Relaxed structures: Im-3m Na(100) on P21/m HfTe3(001)

4 cells of Na(100) on 3 of HfTe3(001), with [01-1] along [100]; the film is strained by −0.2% and −0.4% in the plane and +0.9% along its normal. The learned potential PET-MAD placed the film on the substrate, for up to three pairs of terminations. DFT then relaxed up to 6 Å on each side of the interface, with the rest of the substrate held and the rest of the film rigid, and the same atoms of each slab alone.

The interface (Hf12Na24Te36), relaxed in r2SCAN+rVV10:
72
Lattice="0 5.9016 0 -11.7908 0 0 0 0 43.2" pbc="T T F"
Te -10.805 0.894 6.813
Te -6.874 0.894 6.813
Te -2.944 0.894 6.813
Te -10.809 3.73 6.844
Te -6.878 3.73 6.844
Te -2.948 3.73 6.844
Hf -8.841 2.304 8.494
Hf -4.911 2.304 8.494
Hf -0.981 2.304 8.494
Te -8.842 5.257 9.652
Te -4.912 5.257 9.652
Te -0.982 5.257 9.652
Te -10.808 2.299 10.682
Te -6.878 2.299 10.682
Te -2.948 2.299 10.682
Hf -10.808 5.257 11.831
Hf -6.878 5.257 11.831
Hf -2.948 5.257 11.831
Te -8.843 0.747 13.53
Te -4.913 0.747 13.53
Te -0.983 0.747 13.53
Te -8.843 3.837 13.476
Te -4.913 3.837 13.476
Te -0.983 3.837 13.476
Te -10.808 2.324 16.87
Te -6.878 2.324 16.87
Te -2.948 2.324 16.87
Te -10.808 5.136 16.925
Te -6.878 5.136 16.925
Te -2.948 5.136 16.925
Hf -8.843 3.716 18.57
Hf -4.913 3.716 18.57
Hf -0.983 3.716 18.57
Te -8.844 0.768 19.737
Te -4.911 0.768 19.735
Te -0.987 0.768 19.735
Te -10.81 3.716 20.729
Te -6.878 3.716 20.729
Te -2.949 3.716 20.733
Hf -10.817 0.769 21.882
Hf -6.873 0.769 21.883
Hf -2.949 0.769 21.9
Te -8.846 2.241 23.536
Te -4.916 2.239 23.549
Te -0.984 2.239 23.547
Te -8.846 5.196 23.535
Te -4.916 5.198 23.547
Te -0.984 5.198 23.545
Na -2.952 3.72 25.456
Na -10.968 0.767 25.592
Na -6.742 0.766 25.589
Na -8.875 3.72 26.263
Na -2.994 0.769 27.547
Na -5.783 3.718 27.927
Na -0.176 3.72 27.933
Na -8.866 0.773 28.43
Na -5.766 0.768 30.041
Na -0.2 0.77 30.031
Na -2.984 3.722 30.029
Na -8.882 3.723 30.153
Na -8.88 0.771 32.439
Na -2.985 0.771 32.439
Na -5.933 3.721 32.439
Na -0.037 3.721 32.439
Na -5.941 0.76 34.535
Na -0.046 0.76 34.535
Na -8.889 3.711 34.535
Na -2.993 3.711 34.535
Na -8.887 0.763 36.661
Na -2.992 0.763 36.661
Na -5.94 3.714 36.661
Na -0.044 3.714 36.661

The strained slab of Im-3m Na(100) alone (Na24), relaxed in r2SCAN+rVV10:
24
Lattice="0 5.9016 0 -11.7908 0 0 0 0 24" pbc="T T F"
Na -5.933 0.765 6.478
Na -0.039 0.768 6.466
Na -8.874 3.716 6.479
Na -2.988 3.717 6.478
Na -8.886 0.764 8.679
Na -2.987 0.767 8.68
Na -5.929 3.713 8.685
Na -0.04 3.72 8.675
Na -5.939 0.763 10.846
Na -0.04 0.769 10.847
Na -8.883 3.715 10.843
Na -2.983 3.718 10.847
Na -8.883 0.767 13.065
Na -2.987 0.767 13.065
Na -5.935 3.718 13.065
Na -0.039 3.718 13.065
Na -5.943 0.757 15.161
Na -0.048 0.757 15.161
Na -8.891 3.708 15.161
Na -2.996 3.708 15.161
Na -8.89 0.76 17.287
Na -2.994 0.76 17.287
Na -5.942 3.711 17.287
Na -0.046 3.711 17.287
